Relaxed structures: Fm-3m Ag(111) on R-3c Ga2O3(0001)

3 cells of Ag(111) on 1 of Ga2O3(0001), with [1-21] along [1-210]; the film is strained by −0.3% and −0.3% in the plane and +0.4% along its normal. The learned potential PET-MAD placed the film on the substrate, for up to three pairs of terminations. DFT then relaxed up to 6 Å on each side of the interface, with the rest of the substrate held and the rest of the film rigid, and the same atoms of each slab alone.

The interface (Ag15Ga16O24), relaxed in r2SCAN+rVV10:
55
Lattice="4.9855 0 0 -2.4927 4.3175 0 0 0 40.96" pbc="T T F"
Ga 0 2.878 6.6
O 1.554 0.06 6.735
O 4.155 1.317 6.735
O 1.766 2.94 6.734
Ga 2.492 1.438 7.624
Ga 4.985 0 7.977
O 3.268 0.106 8.974
O 0.952 1.434 8.975
O 3.258 2.776 8.973
Ga -0.001 2.879 9.83
Ga 2.493 1.44 10.393
O -0.756 1.568 11.224
O 1.513 2.878 11.224
O -0.756 4.188 11.224
Ga 0 0 12.049
Ga 0 2.878 12.637
O 3.473 0 13.461
O 0.756 1.31 13.461
O -1.736 3.008 13.461
Ga 2.493 1.439 14.285
Ga 0 0 14.874
O 1.736 0.129 15.698
O 4.005 1.439 15.698
O 1.736 2.749 15.698
Ga 0 2.878 16.522
Ga 2.493 1.439 17.111
O 0.753 1.566 17.928
O -1.512 2.881 17.928
O 0.759 4.187 17.929
Ga -2.493 4.317 18.737
Ga -0.001 2.878 19.341
O 1.54 0.016 20.168
O 4.203 1.323 20.169
O 1.734 2.979 20.169
Ga 2.493 1.44 21.149
Ga 0.001 0.001 21.486
O 3.329 0.119 22.406
O 0.935 1.376 22.403
O 3.218 2.824 22.403
Ga 0 2.877 22.832
Ag 3.345 0.036 24.99
Ag 0.857 1.464 25.001
Ag -1.648 2.906 25.003
Ag 1.67 0.017 27.326
Ag -0.824 1.443 27.327
Ag 1.679 2.89 27.326
Ag 0.008 0.006 29.68
Ag 2.501 1.446 29.68
Ag 0.008 2.885 29.68
Ag 3.33 0.009 32.038
Ag 0.837 1.449 32.038
Ag -1.656 2.888 32.038
Ag 1.67 0.008 34.405
Ag -0.823 1.447 34.405
Ag 1.67 2.886 34.405

The strained slab of Fm-3m Ag(111) alone (Ag15), relaxed in r2SCAN+rVV10:
15
Lattice="4.9855 0 0 -2.4927 4.3175 0 0 0 23.04" pbc="T T F"
Ag 3.337 0.008 6.797
Ag 0.842 1.444 6.799
Ag -1.651 2.883 6.798
Ag 1.674 0.002 9.165
Ag -0.82 1.444 9.169
Ag 1.673 2.883 9.165
Ag 0.01 0.003 11.519
Ag 2.503 1.443 11.519
Ag 0.01 2.882 11.519
Ag 3.331 0.006 13.876
Ag 0.839 1.446 13.876
Ag -1.654 2.885 13.876
Ag 1.672 0.005 16.243
Ag -0.821 1.444 16.243
Ag 1.672 2.883 16.243
